Relaxed structures: P-3m1 MgCl2(0001) on Cmc21 Ag2GeS3(100)

4 cells of MgCl2(0001) on 1 of Ag2GeS3(100), with [1-100] along [001]; the film is strained by +2.7% and −3.2% in the plane and +0.1% along its normal. The learned potential PET-MAD placed the film on the substrate, for up to three pairs of terminations. DFT then relaxed up to 6 Å on each side of the interface, with the rest of the substrate held and the rest of the film rigid, and the same atoms of each slab alone.

The interface (16 Ag, 32 Cl, 8 Ge, 16 Mg and 24 S atoms), relaxed in r2SCAN+rVV10:
96
Lattice="6.4303 0 0 0 6.995 0 0 0 60.48" pbc="T T F"
S 0.734 2.043 7.927
S 3.943 4.957 7.922
Ag 3.017 2.766 8.575
Ag 6.223 4.227 8.571
Ge 0.211 1.108 9.808
Ge 3.424 5.888 9.806
S 4.315 0.989 9.88
S 1.099 6.005 9.873
S 0.745 2.107 11.674
Ag 3.218 2.52 11.656
Ag 0.007 4.477 11.658
S 3.961 4.892 11.673
S 3.93 1.36 13.843
S 0.715 5.635 13.843
Ag 6.422 1.037 13.887
Ag 3.207 5.958 13.887
Ge 3.397 2.377 15.689
S 1.06 2.51 15.689
S 4.275 4.485 15.689
Ge 0.181 4.618 15.689
Ag 6.422 1.037 17.49
S 3.93 1.36 17.535
S 0.715 5.635 17.535
Ag 3.207 5.958 17.49
S 0.715 2.138 19.697
Ag 3.207 2.46 19.742
Ag 6.422 4.535 19.742
S 3.93 4.857 19.697
S 4.275 0.988 21.543
Ge 0.181 1.121 21.543
Ge 3.397 5.875 21.543
S 1.06 6.007 21.543
Ag 3.207 2.46 23.345
Ag 6.422 4.535 23.345
S 0.715 2.138 23.389
S 3.93 4.857 23.389
Ag 0.054 1.005 25.591
S 3.992 1.402 25.557
S 0.772 5.609 25.551
Ag 3.261 6.011 25.576
Ge 3.455 2.418 27.413
S 1.116 2.497 27.393
S 4.336 4.518 27.38
Ge 0.246 4.6 27.413
Ag 6.252 0.722 28.718
Ag 3.065 6.287 28.703
S 3.981 1.502 29.304
S 0.783 5.524 29.297
Cl 5.51 0.941 32.332
Cl 2.267 2.708 32.329
Cl 5.481 4.441 32.33
Cl 2.291 6.207 32.33
Mg 3.357 0.959 33.704
Mg 0.147 2.702 33.704
Mg 3.361 4.447 33.703
Mg 0.141 6.189 33.706
Cl 1.224 0.949 35.081
Cl 4.44 2.697 35.081
Cl 1.225 4.451 35.083
Cl 4.438 6.199 35.082
Cl 5.592 0.949 38.168
Cl 2.377 2.698 38.168
Cl 5.592 4.447 38.168
Cl 2.377 6.196 38.168
Mg 3.457 0.95 39.538
Mg 0.242 2.699 39.538
Mg 3.457 4.448 39.538
Mg 0.242 6.196 39.538
Cl 1.321 0.95 40.909
Cl 4.536 2.698 40.909
Cl 1.321 4.447 40.909
Cl 4.536 6.196 40.909
Cl 5.592 0.949 44.021
Cl 2.377 2.698 44.021
Cl 5.592 4.447 44.021
Cl 2.377 6.196 44.021
Mg 3.457 0.95 45.392
Mg 0.242 2.699 45.392
Mg 3.457 4.448 45.392
Mg 0.242 6.196 45.392
Cl 1.321 0.95 46.762
Cl 4.536 2.698 46.762
Cl 1.321 4.447 46.762
Cl 4.536 6.196 46.762
Cl 5.675 0.952 49.83
Cl 2.46 2.701 49.83
Cl 5.675 4.45 49.83
Cl 2.46 6.198 49.83
Mg 3.54 0.954 51.198
Mg 0.325 2.703 51.198
Mg 3.54 4.451 51.198
Mg 0.325 6.2 51.198
Cl 1.405 0.952 52.576
Cl 4.62 2.701 52.576
Cl 1.405 4.45 52.576
Cl 4.62 6.198 52.576

The strained slab of P-3m1 MgCl2(0001) alone (32 Cl and 16 Mg atoms), relaxed in r2SCAN+rVV10:
48
Lattice="6.4303 0 0 0 6.995 0 0 0 33.6" pbc="T T F"
Cl 5.505 0.95 6.683
Cl 2.289 2.698 6.682
Cl 5.505 4.447 6.682
Cl 2.289 6.196 6.682
Mg 3.367 0.952 8.062
Mg 0.152 2.7 8.062
Mg 3.367 4.449 8.061
Mg 0.153 6.198 8.062
Cl 1.236 0.951 9.432
Cl 4.45 2.7 9.431
Cl 1.236 4.448 9.431
Cl 4.45 6.197 9.431
Cl 5.603 0.948 12.509
Cl 2.388 2.697 12.509
Cl 5.603 4.446 12.509
Cl 2.388 6.194 12.509
Mg 3.467 0.949 13.88
Mg 0.252 2.697 13.88
Mg 3.467 4.446 13.88
Mg 0.252 6.195 13.88
Cl 1.331 0.948 15.25
Cl 4.546 2.697 15.25
Cl 1.331 4.446 15.25
Cl 4.546 6.194 15.25
Cl 5.603 0.948 18.363
Cl 2.388 2.697 18.363
Cl 5.603 4.446 18.363
Cl 2.388 6.194 18.363
Mg 3.467 0.949 19.733
Mg 0.252 2.697 19.733
Mg 3.467 4.446 19.733
Mg 0.252 6.195 19.733
Cl 1.331 0.948 21.104
Cl 4.546 2.697 21.104
Cl 1.331 4.446 21.104
Cl 4.546 6.194 21.104
Cl 5.685 0.951 24.171
Cl 2.47 2.7 24.171
Cl 5.685 4.448 24.171
Cl 2.47 6.197 24.171
Mg 3.55 0.953 25.539
Mg 0.335 2.701 25.539
Mg 3.55 4.45 25.539
Mg 0.335 6.199 25.539
Cl 1.415 0.951 26.918
Cl 4.63 2.699 26.918
Cl 1.415 4.448 26.918
Cl 4.63 6.197 26.918
